Relaxed structures: I4/mmm In(001) on P63/mmc Tc(0001)

3 cells of In(001) on 5 of Tc(0001), with [110] along [1-100]; the film is strained by +1.2% and −2.6% in the plane and +1.8% along its normal. The learned potential PET-MAD placed the film on the substrate, for up to three pairs of terminations. DFT then relaxed up to 6 Å on each side of the interface, with the rest of the substrate held and the rest of the film rigid, and the same atoms of each slab alone.

The interface (In15Tc30), relaxed in r2SCAN+rVV10:
45
Lattice="0 4.7343 0 -6.8333 -2.3671 0 0 0 35.84" pbc="T T F"
Tc -6.828 -0.786 6.655
Tc -4.095 -0.786 6.655
Tc -5.462 1.581 6.655
Tc -2.728 1.581 6.655
Tc -1.361 3.948 6.655
Tc -5.461 -1.572 8.753
Tc -6.828 0.795 8.753
Tc -4.094 0.795 8.753
Tc -1.361 0.795 8.753
Tc -2.728 3.162 8.753
Tc -6.832 -0.791 10.961
Tc -4.099 -0.791 10.961
Tc -5.466 1.576 10.961
Tc -2.732 1.576 10.961
Tc -1.366 3.943 10.961
Tc -5.454 -1.598 13.071
Tc -6.822 0.772 13.079
Tc -4.09 0.765 13.078
Tc -1.352 0.771 13.08
Tc -2.72 3.134 13.081
Tc -4.143 -0.758 15.37
Tc -5.514 1.584 15.371
Tc -2.77 1.606 15.368
Tc -0.037 1.567 15.361
Tc -1.398 3.948 15.364
Tc -5.503 -1.581 17.437
Tc -4.127 0.824 17.435
Tc -1.384 0.783 17.437
Tc -0.026 3.134 17.431
Tc -2.771 3.189 17.437
In -6.81 2.156 19.837
In -4.425 -0.53 19.86
In -2.274 1.898 19.857
In -6.785 -0.293 22.094
In -2.203 -0.417 22.163
In -4.515 1.924 22.151
In -4.527 -0.475 24.588
In -6.804 1.893 24.588
In -2.249 1.893 24.588
In -6.804 -0.48 26.951
In -2.249 -0.48 26.951
In -4.527 1.887 26.951
In -4.526 -0.476 29.335
In -6.804 1.891 29.335
In -2.248 1.892 29.335

The strained slab of I4/mmm In(001) alone (In15), relaxed in r2SCAN+rVV10:
15
Lattice="0 4.7343 0 -6.8333 -2.3671 0 0 0 23.04" pbc="T T F"
In -4.498 -0.387 6.791
In -6.776 1.98 6.791
In -2.22 1.98 6.791
In -6.776 -0.388 9.136
In -2.22 -0.388 9.136
In -4.498 1.979 9.136
In -4.497 -0.388 11.52
In -6.775 1.979 11.52
In -2.22 1.979 11.52
In -6.775 -0.394 13.883
In -2.22 -0.394 13.883
In -4.498 1.973 13.883
In -4.497 -0.389 16.266
In -6.775 1.978 16.266
In -2.219 1.978 16.266
